Relaxed point defects in Mg2Ti3O8 (P63mc)

Each is one defect in a periodic cell, named by the atoms that it adds and removes. Nearby atoms may have rearranged, and its site needn't be the most stable one. Unless it was free, the lattice is the bulk crystal's, which may come from another functional.

One interstitial Co atom (CoMg12O48Ti18, charge +3), loosely relaxed in r2SCAN:
79
Lattice="-8.8731 -5.1229 0 0 -10.2458 0 -5.9154 0 9.3406" pbc="T T T"
Mg -3.015 -1.74 0.046
O -7.279 -12.901 0.385
O -5.929 -4.992 0.396
O -2.971 -10.08 0.491
O -8.898 -10.03 0.482
O -4.271 -7.81 0.465
O -1.624 -7.8 0.504
O -7.567 -7.741 0.517
O -8.947 -5.176 0.548
O -4.657 -2.702 0.549
O -1.348 -2.651 0.519
O -5.948 -10.278 0.634
O -3.001 -5.125 0.646
Ti -7.435 -4.298 1.239
Ti -7.379 -9.419 1.633
Ti -4.509 -9.413 1.619
Ti -1.508 -9.441 1.613
Ti -2.981 -6.804 1.616
Ti -1.541 -4.32 1.643
Ti -5.943 -11.931 1.708
Ti -8.93 -6.824 1.657
Ti -4.439 -4.308 1.732
O -8.818 -13.808 2.639
O -10.391 -11.106 2.556
O -7.414 -11.096 2.551
O -4.509 -11.107 2.567
O -5.93 -8.578 2.563
O -10.345 -5.964 2.568
O -4.436 -6.004 2.562
O -3.002 -3.483 2.594
O -2.973 -8.557 2.668
O -8.889 -8.544 2.687
O -7.496 -5.861 2.653
O -6.146 -3.552 2.657
Mg -2.979 -1.713 3.633
Mg -8.877 -11.973 3.653
Mg -5.931 -6.832 3.654
Co -7.55 -4.36 3.844
Mg -11.802 -13.618 4.636
Mg -8.823 -8.541 4.658
O -6.174 -5.196 4.953
O -7.588 -2.753 4.952
O -10.487 -7.586 5.088
O -11.817 -5.286 5.096
O -4.214 -2.43 5.114
O -10.176 -12.675 5.177
O -8.772 -10.459 5.158
O -7.192 -7.599 5.179
O -4.567 -7.499 5.155
O -8.819 -5.095 5.157
O -11.777 -10.273 5.275
O -5.911 -10.189 5.29
Mg -5.839 -3.371 5.67
Ti -11.764 -8.537 6.202
Ti -10.291 -5.95 6.205
Ti -4.396 -0.797 6.212
Ti -10.307 -11.029 6.253
Ti -5.827 -8.534 6.258
Ti -7.391 -5.992 6.333
Ti -8.875 -3.401 6.34
Ti -7.333 -10.94 6.384
Ti -4.264 -5.996 6.369
O -4.499 -4.228 7.064
O -5.915 -1.782 7.069
O -13.271 -14.504 7.183
O -10.327 -9.366 7.175
O -8.877 -6.766 7.181
O -10.288 -4.308 7.173
O -7.357 -4.247 7.178
O -8.819 -11.954 7.343
O -11.777 -11.862 7.289
O -7.298 -9.387 7.292
O -11.788 -6.817 7.275
O -5.881 -6.768 7.32
Mg -11.752 -13.662 8.327
Mg -8.875 -8.527 8.374
Mg -5.93 -3.386 8.452
Mg -11.814 -6.888 9.271
Mg -5.953 -6.785 9.332

One interstitial Co atom (CoMg12O48Ti18, charge +1, atomic moments summing to 2 μB), loosely relaxed in r2SCAN:
79
Lattice="-8.8731 -5.1229 0 0 -10.2458 0 -5.9154 0 9.3406" pbc="T T T"
Mg -2.98 -1.724 0.011
O -7.261 -12.892 0.442
O -5.926 -4.958 0.446
O -2.961 -10.072 0.486
O -8.884 -10.043 0.475
O -7.566 -7.762 0.5
O -4.266 -7.796 0.46
O -1.629 -7.791 0.484
O -4.624 -2.663 0.524
O -1.336 -2.655 0.503
O -5.924 -10.265 0.628
O -8.912 -5.151 0.584
O -2.974 -5.11 0.63
Ti -7.431 -4.28 1.4
Ti -7.358 -9.424 1.618
Ti -4.482 -9.42 1.597
Ti -1.47 -9.413 1.644
Ti -2.965 -6.786 1.591
Ti -1.533 -4.293 1.629
Ti -5.91 -11.944 1.732
Ti -8.887 -6.805 1.676
Ti -4.434 -4.275 1.727
O -10.389 -11.091 2.544
O -5.917 -8.574 2.543
O -4.423 -5.989 2.546
O -8.87 -13.733 2.605
O -7.391 -11.081 2.562
O -4.473 -11.084 2.581
O -10.33 -5.959 2.582
O -7.456 -5.935 2.616
O -5.993 -3.458 2.647
O -2.972 -3.46 2.594
O -8.88 -8.541 2.689
O -2.962 -8.543 2.669
Mg -8.895 -11.929 3.655
Mg -5.9 -6.863 3.654
Mg -2.955 -1.701 3.687
Co -7.561 -4.365 3.989
Mg -2.954 -8.521 4.647
Mg -8.858 -8.544 4.667
O -10.181 -12.709 5.148
O -8.857 -10.445 5.141
O -7.223 -7.581 5.144
O -4.599 -7.571 5.139
O -5.941 -5.268 5.07
O -7.538 -2.511 5.072
O -4.219 -2.43 5.147
O -10.496 -7.591 5.155
O -11.824 -5.289 5.16
O -8.927 -5.151 5.243
O -11.795 -10.243 5.276
O -5.894 -10.214 5.281
Mg -5.836 -3.366 5.712
Ti -11.769 -8.546 6.246
Ti -4.382 -5.964 6.25
Ti -10.376 -11.067 6.318
Ti -7.362 -11.049 6.255
Ti -5.889 -8.573 6.32
Ti -7.419 -5.997 6.266
Ti -8.898 -3.423 6.274
Ti -4.413 -0.795 6.251
Ti -10.298 -5.945 6.36
O -13.37 -9.351 7.108
O -7.337 -4.234 7.11
O -5.916 -1.774 7.11
O -13.325 -14.513 7.239
O -11.842 -11.897 7.222
O -10.366 -9.405 7.232
O -7.359 -9.422 7.217
O -8.865 -11.949 7.341
O -11.817 -6.825 7.348
O -8.858 -6.788 7.26
O -5.908 -6.817 7.328
O -10.303 -4.278 7.261
Mg -11.793 -13.63 8.361
Mg -8.856 -8.552 8.367
Mg -5.929 -3.392 8.452
Mg -11.825 -6.856 9.338
Mg -5.933 -6.8 9.322

One interstitial Co atom (CoMg12O48Ti18, charge +2, atomic moments summing to 3 μB), loosely relaxed in r2SCAN:
79
Lattice="-8.8731 -5.1229 0 0 -10.2458 0 -5.9154 0 9.3406" pbc="T T T"
Mg -2.982 -1.723 0.027
O -7.26 -12.895 0.387
O -5.922 -4.97 0.388
O -2.96 -10.071 0.481
O -8.888 -10.042 0.478
O -7.56 -7.764 0.498
O -4.269 -7.806 0.456
O -1.633 -7.792 0.474
O -8.924 -5.163 0.549
O -4.626 -2.673 0.5
O -1.332 -2.652 0.506
O -5.928 -10.261 0.62
O -2.971 -5.118 0.621
Ti -7.421 -4.289 1.276
Ti -7.359 -9.428 1.621
Ti -4.492 -9.413 1.6
Ti -1.48 -9.415 1.619
Ti -2.976 -6.789 1.591
Ti -1.528 -4.312 1.629
Ti -5.906 -11.942 1.709
Ti -8.898 -6.815 1.658
Ti -4.424 -4.274 1.709
O -10.39 -11.102 2.546
O -7.393 -11.1 2.544
O -4.433 -5.986 2.532
O -8.844 -13.748 2.576
O -4.477 -11.096 2.564
O -5.92 -8.579 2.553
O -10.325 -5.955 2.568
O -7.453 -5.91 2.587
O -6.02 -3.479 2.597
O -2.979 -3.464 2.58
O -8.88 -8.54 2.682
O -2.96 -8.548 2.66
Mg -8.888 -11.948 3.649
Mg -5.912 -6.849 3.648
Mg -2.96 -1.706 3.656
Co -7.551 -4.358 3.868
Mg -2.946 -8.513 4.631
Mg -8.847 -8.544 4.655
O -8.833 -10.457 5.134
O -10.491 -7.584 5.129
O -4.597 -7.549 5.131
O -11.816 -5.289 5.134
O -6.051 -5.247 5.054
O -7.572 -2.616 5.055
O -4.223 -2.433 5.128
O -10.178 -12.711 5.168
O -7.223 -7.581 5.171
O -11.799 -10.253 5.258
O -5.905 -10.214 5.268
O -8.874 -5.129 5.268
Mg -5.841 -3.37 5.719
Ti -11.773 -8.543 6.224
Ti -4.41 -0.801 6.229
Ti -10.36 -11.053 6.268
Ti -7.353 -11.017 6.285
Ti -5.872 -8.568 6.274
Ti -10.306 -5.953 6.292
Ti -7.413 -6.01 6.349
Ti -4.35 -5.973 6.272
Ti -8.897 -3.413 6.35
O -4.502 -4.229 7.085
O -5.917 -1.78 7.091
O -13.312 -14.512 7.203
O -11.84 -11.879 7.22
O -10.357 -9.396 7.196
O -7.345 -9.43 7.226
O -8.877 -6.789 7.243
O -10.308 -4.295 7.231
O -7.353 -4.244 7.175
O -8.853 -11.949 7.341
O -11.817 -6.829 7.316
O -5.899 -6.807 7.329
Mg -11.779 -13.627 8.323
Mg -8.867 -8.556 8.367
Mg -5.921 -3.393 8.462
Mg -11.819 -6.875 9.309
Mg -5.938 -6.797 9.335

One interstitial Co atom (CoMg12O48Ti18, charge +4, atomic moments summing to 1 μB), loosely relaxed in r2SCAN:
79
Lattice="-8.8731 -5.1229 0 0 -10.2458 0 -5.9154 0 9.3406" pbc="T T T"
Mg -3.031 -1.748 0.049
O -7.285 -12.901 0.366
O -5.929 -5.004 0.382
O -2.974 -10.086 0.488
O -8.907 -10.027 0.484
O -4.274 -7.814 0.473
O -1.62 -7.804 0.523
O -7.572 -7.735 0.524
O -8.957 -5.182 0.545
O -1.357 -2.648 0.518
O -5.956 -10.273 0.636
O -4.666 -2.711 0.558
O -3.002 -5.133 0.651
Ti -7.43 -4.299 1.187
Ti -1.542 -9.465 1.587
Ti -7.396 -9.422 1.631
Ti -4.529 -9.407 1.641
Ti -8.969 -6.839 1.632
Ti -2.994 -6.813 1.623
Ti -5.949 -11.923 1.699
Ti -4.432 -4.316 1.729
Ti -1.546 -4.338 1.662
O -7.424 -11.101 2.546
O -10.395 -11.111 2.569
O -4.518 -11.108 2.567
O -5.942 -8.58 2.573
O -10.35 -5.966 2.571
O -4.442 -6.008 2.567
O -6.17 -3.567 2.64
O -3.006 -3.49 2.598
O -8.795 -13.832 2.653
O -2.975 -8.565 2.67
O -8.895 -8.541 2.688
O -7.504 -5.833 2.664
Mg -8.88 -11.961 3.65
Mg -2.984 -1.714 3.623
Mg -5.924 -6.842 3.65
Co -7.561 -4.366 3.836
Mg -11.79 -13.606 4.636
Mg -8.804 -8.539 4.657
O -6.24 -5.157 4.893
O -7.585 -2.829 4.892
O -10.478 -7.583 5.083
O -11.811 -5.28 5.095
O -4.212 -2.427 5.11
O -10.152 -12.675 5.179
O -8.736 -10.463 5.173
O -7.18 -7.58 5.181
O -4.554 -7.471 5.169
O -8.817 -5.095 5.152
O -11.763 -10.285 5.287
O -5.914 -10.171 5.304
Mg -5.829 -3.365 5.684
Ti -11.762 -8.543 6.185
Ti -10.314 -5.963 6.193
Ti -4.402 -0.791 6.199
Ti -10.282 -11.017 6.256
Ti -5.806 -8.519 6.265
Ti -7.325 -10.892 6.439
Ti -7.408 -6.004 6.351
Ti -4.222 -6.016 6.418
Ti -8.893 -3.409 6.358
O -4.497 -4.232 7.051
O -5.917 -1.781 7.059
O -13.257 -14.498 7.179
O -10.314 -9.356 7.166
O -8.877 -6.757 7.187
O -10.277 -4.313 7.177
O -7.342 -4.237 7.158
O -8.797 -11.954 7.345
O -11.729 -11.865 7.318
O -7.28 -9.343 7.326
O -11.783 -6.816 7.261
O -5.872 -6.749 7.319
Mg -11.736 -13.669 8.323
Mg -8.883 -8.512 8.381
Mg -5.932 -3.389 8.451
Mg -11.815 -6.9 9.258
Mg -5.961 -6.78 9.334
